Relaxed surfaces of AgSn2Te3 (P-3m1)

Miller indices refer to the conventional cell with roughly a = 4.3 Å, c = 10.6 Å. A slab's termination, or an adsorbate's site, needn't be the most stable one. Unless it was free, the lattice is the bulk crystal's, which may come from another functional.

A (01-12) slab (5 Ag, 10 Sn and 15 Te atoms), relaxed in r2SCAN+rVV10:
30
Lattice="4.3196 0 0 0 12.9948 0 0 0 26.799" pbc="T T F"
Te 0 8.883 7.13
Te 0 4.238 7.161
Sn 2.16 6.574 7.245
Te 0 12.789 7.223
Sn 2.16 1.973 7.437
Ag 2.16 10.83 7.387
Ag 0 12.984 10.142
Te 2.16 6.535 10.179
Sn 0 8.821 10.155
Sn 0 4.232 10.29
Te 2.16 2.059 10.362
Te 2.16 10.991 10.384
Sn 2.16 10.915 13.335
Te 0 0.119 13.372
Ag 2.16 2.154 13.399
Te 0 4.189 13.427
Te 0 8.651 13.399
Sn 2.16 6.387 13.464
Te 2.16 2.248 16.437
Te 2.16 6.312 16.415
Sn 0 0.076 16.509
Sn 0 8.481 16.644
Te 2.16 10.767 16.619
Ag 0 4.319 16.657
Sn 2.16 2.335 19.362
Ag 2.16 6.473 19.412
Te 0 0.07 19.637
Te 0 4.514 19.576
Sn 2.16 10.728 19.554
Te 0 8.42 19.669

A (01-13) slab (10 Ag, 20 Sn and 30 Te atoms), relaxed in r2SCAN+rVV10 with the first 22 atoms held:
60
Lattice="4.3196 0 0 0 30.9086 0 0 0 27.2593" pbc="T T F"
Sn 0 9.592 11.578
Sn 2.16 25.047 11.578
Te 2.16 7.458 12.019
Te 0 22.912 12.019
Ag 0 5.433 12.344
Ag 2.16 20.887 12.344
Te 2.16 3.408 12.669
Te 0 18.863 12.669
Sn 0 1.274 13.109
Sn 2.16 16.728 13.109
Te 0 14.519 13.63
Te 2.16 29.973 13.63
Sn 2.16 12.309 14.15
Sn 0 27.763 14.15
Te 0 10.175 14.591
Te 2.16 25.629 14.591
Ag 2.16 8.15 14.916
Ag 0 23.604 14.916
Te 0 6.125 15.241
Te 2.16 21.579 15.241
Sn 2.16 3.991 15.681
Sn 0 19.445 15.681
Te 2.16 28.553 7.194
Te 0 13.292 7.512
Sn 2.16 11.35 8.053
Sn 0 26.489 8.101
Ag 0 29.974 8.134
Te 0 8.88 8.415
Te 2.16 24.267 8.427
Sn 2.16 6.945 9.159
Sn 0 22.205 9.187
Te 0 4.775 9.3
Te 2.16 20.068 9.364
Ag 2.16 2.934 9.749
Ag 0 18.196 9.827
Te 0 1.024 10.011
Te 2.16 16.247 10.079
Sn 0 14.082 10.396
Sn 2.16 29.546 10.408
Te 2.16 11.81 10.975
Te 0 27.284 10.963
Te 0 1.753 16.296
Te 2.16 17.227 16.285
Sn 0 14.955 16.863
Sn 2.16 30.399 16.852
Te 2.16 12.79 17.18
Te 0 28.013 17.248
Ag 0 10.841 17.432
Ag 2.16 26.104 17.51
Te 2.16 8.969 17.895
Te 0 24.262 17.959
Sn 0 6.833 18.072
Sn 2.16 22.092 18.1
Te 2.16 4.77 18.832
Te 0 20.157 18.844
Ag 0 29.972 19.125
Sn 0 2.548 19.158
Sn 2.16 17.688 19.206
Te 0 15.745 19.748
Te 2.16 0.485 20.066

A (01-11) slab (4 Ag, 8 Sn and 12 Te atoms), relaxed in r2SCAN+rVV10 with the first 9 atoms held:
24
Lattice="4.3196 0 0 -2.1598 11.2642 0 0 0 27.9317" pbc="T T F"
Sn 2.16 9.699 11.821
Te 2.16 0.535 12.404
Ag 0 2.485 13.039
Te 2.16 4.434 13.675
Sn 0 6.535 14.257
Te 2.16 8.738 14.803
Sn 0 10.941 15.349
Te 0 1.777 15.932
Ag 2.16 3.727 16.568
Sn 0 3.999 7.198
Te 2.16 5.979 7.549
Sn 0 8.535 8.271
Te 2.16 10.572 8.745
Ag 2.16 1.172 9.585
Te 0 3.106 9.979
Sn 2.16 5.283 10.6
Te 0 7.482 11.03
Te 0 5.777 17.062
Sn 2.16 7.704 18.034
Te 0 10.02 18.437
Sn 0 0.889 18.725
Te 2.16 3.058 19.469
Ag 0 4.827 20.021
Te 2.16 6.449 20.669
